Relaxed crystal structures

InSn4Bi (C2/m), relaxed in r2SCAN:
{"group": "C2/m", "cell": {"a": 8.999, "b": 5.747, "c": 6.638, "beta": 100.83}, "sites": [["In", "2a", 0, 0, 0], ["Sn", "4i", 0.3292, 0, 0.3153], ["Sn", "4i", 0.3395, 0, 0.8346], ["Bi", "2c", 0, 0, 0.5]]}

IrPtSn4 (P4/mmm), relaxed in r2SCAN:
{"group": "P4/mmm", "cell": {"a": 4.53, "c": 6.427}, "sites": [["Ir", "1a", 0, 0, 0], ["Pt", "1d", 0.5, 0.5, 0.5], ["Sn", "4i", 0, 0.5, 0.2459]]}

GaSn4Bi (P-3m1), relaxed in r2SCAN:
{"group": "P-3m1", "cell": {"a": 4.612, "c": 22.442}, "sites": [["Bi", "2c", 0, 0, 0.0674], ["Ga", "2d", "1/3", "2/3", 0.1052], ["Sn", "2d", "1/3", "2/3", 0.2238], ["Sn", "2d", "2/3", "1/3", 0.2671], ["Sn", "2d", "2/3", "1/3", 0.3937], ["Sn", "2c", 0, 0, 0.4367]]}

GaSn4Bi (R-3m), no spin, relaxed in r2SCAN:
{"group": "R-3m", "cell": {"a": 4.555, "c": 67.563}, "sites": [["Sn", "6c", 0, 0, 0.021], ["Sn", "6c", 0, 0, 0.7026], ["Sn", "6c", 0, 0, 0.7447], ["Sn", "6c", 0, 0, 0.4266], ["Ga", "6c", 0, 0, 0.4661], ["Bi", "6c", 0, 0, 0.1473]]}

InSn4Te (R-3m), relaxed in r2SCAN:
{"group": "R-3m", "cell": {"a": 4.571, "c": 72.21}, "sites": [["Sn", "6c", 0, 0, 0.0197], ["Sn", "6c", 0, 0, 0.3666], ["Sn", "6c", 0, 0, 0.4059], ["Sn", "6c", 0, 0, 0.7528], ["In", "6c", 0, 0, 0.7917], ["Te", "6c", 0, 0, 0.1422]]}

CdSn4Te (P-3m1), relaxed in PBEsol:
{"group": "P-3m1", "cell": {"a": 4.596, "c": 22.921}, "sites": [["Te", "2c", 0, 0, 0.0637], ["Cd", "2d", "1/3", "2/3", 0.1094], ["Sn", "2d", "1/3", "2/3", 0.23], ["Sn", "2d", "2/3", "1/3", 0.2725], ["Sn", "2d", "2/3", "1/3", 0.3958], ["Sn", "2c", 0, 0, 0.4383]]}

InSn4Sb (R-3m), relaxed in r2SCAN:
{"group": "R-3m", "cell": {"a": 4.586, "c": 68.522}, "sites": [["Sn", "6c", 0, 0, 0.0207], ["Sn", "6c", 0, 0, 0.7019], ["Sn", "6c", 0, 0, 0.7434], ["Sn", "6c", 0, 0, 0.4247], ["In", "6c", 0, 0, 0.4662], ["Sb", "6c", 0, 0, 0.1492]]}

InSn4Sb (R-3m), relaxed in r2SCAN:
{"group": "R-3m", "cell": {"a": 4.54, "c": 69.975}, "sites": [["Sn", "6c", 0, 0, 0.0203], ["Sn", "6c", 0, 0, 0.702], ["In", "6c", 0, 0, 0.7424], ["Sn", "6c", 0, 0, 0.4239], ["Sn", "6c", 0, 0, 0.4644], ["Sb", "6c", 0, 0, 0.1491]]}

InSn4Sb (R3m), no spin, relaxed in r2SCAN:
{"group": "R3m", "cell": {"a": 4.566, "c": 69.07}, "sites": [["Sn", "3a", 0, 0, 0.0205], ["Sn", "3a", 0, 0, 0.702], ["In", "3a", 0, 0, 0.7431], ["Sn", "3a", 0, 0, 0.4243], ["Sn", "3a", 0, 0, 0.4653], ["Sb", "3a", 0, 0, 0.1504], ["Sn", "3a", 0, 0, 0.9794], ["Sn", "3a", 0, 0, 0.2981], ["Sn", "3a", 0, 0, 0.257], ["Sn", "3a", 0, 0, 0.5755], ["In", "3a", 0, 0, 0.5344], ["Sb", "3a", 0, 0, 0.8519]]}

InSn4Sb (P3m1), relaxed in PBEsol:
{"group": "P3m1", "cell": {"a": 4.601, "c": 101.96}, "sites": [["Sb", "1a", 0, 0, 0], ["In", "1c", "2/3", "1/3", 0.0108], ["Sb", "1c", "2/3", "1/3", 0.0386], ["In", "1b", "1/3", "2/3", 0.0479], ["Sb", "1b", "1/3", "2/3", 0.0756], ["In", "1a", 0, 0, 0.0849], ["Sb", "1a", 0, 0, 0.1126], ["In", "1c", "2/3", "1/3", 0.122], ["Sn", "1c", "2/3", "1/3", 0.1497], ["Sn", "1b", "1/3", "2/3", 0.1593], ["Sn", "1b", "1/3", "2/3", 0.187], ["Sn", "1a", 0, 0, 0.1965], ["Sn", "1a", 0, 0, 0.2242], ["Sn", "1c", "2/3", "1/3", 0.2337], ["Sn", "1c", "2/3", "1/3", 0.2614], ["Sn", "1b", "1/3", "2/3", 0.2708], ["Sn", "1b", "1/3", "2/3", 0.2986], ["Sn", "1a", 0, 0, 0.3079], ["Sn", "1a", 0, 0, 0.3357], ["Sn", "1c", "2/3", "1/3", 0.345], ["Sn", "1c", "2/3", "1/3", 0.3728], ["Sn", "1b", "1/3", "2/3", 0.3821], ["Sn", "1b", "1/3", "2/3", 0.4098], ["Sn", "1a", 0, 0, 0.4192], ["Sn", "1a", 0, 0, 0.4471], ["Sn", "1b", "1/3", "2/3", 0.4565], ["Sn", "1b", "1/3", "2/3", 0.4841], ["Sn", "1c", "2/3", "1/3", 0.4935], ["Sn", "1c", "2/3", "1/3", 0.5214], ["Sn", "1b", "1/3", "2/3", 0.5308], ["Sn", "1b", "1/3", "2/3", 0.5585], ["Sn", "1a", 0, 0, 0.5678], ["Sn", "1a", 0, 0, 0.5956], ["Sn", "1c", "2/3", "1/3", 0.6049], ["Sn", "1c", "2/3", "1/3", 0.6327], ["Sn", "1b", "1/3", "2/3", 0.6421], ["Sn", "1b", "1/3", "2/3", 0.6698], ["Sn", "1a", 0, 0, 0.6793], ["Sn", "1a", 0, 0, 0.707], ["Sn", "1c", "2/3", "1/3", 0.7165], ["Sn", "1c", "2/3", "1/3", 0.7442], ["Sn", "1b", "1/3", "2/3", 0.7538], ["In", "1b", "1/3", "2/3", 0.7815], ["Sb", "1a", 0, 0, 0.7909], ["In", "1a", 0, 0, 0.8186], ["Sb", "1c", "2/3", "1/3", 0.8278], ["In", "1c", "2/3", "1/3", 0.8556], ["Sb", "1b", "1/3", "2/3", 0.8648], ["In", "1b", "1/3", "2/3", 0.8926], ["Sb", "1a", 0, 0, 0.902], ["In", "1a", 0, 0, 0.9298], ["Sn", "1c", "2/3", "1/3", 0.9389], ["Sn", "1c", "2/3", "1/3", 0.9664], ["Sb", "1b", "1/3", "2/3", 0.9787]]}
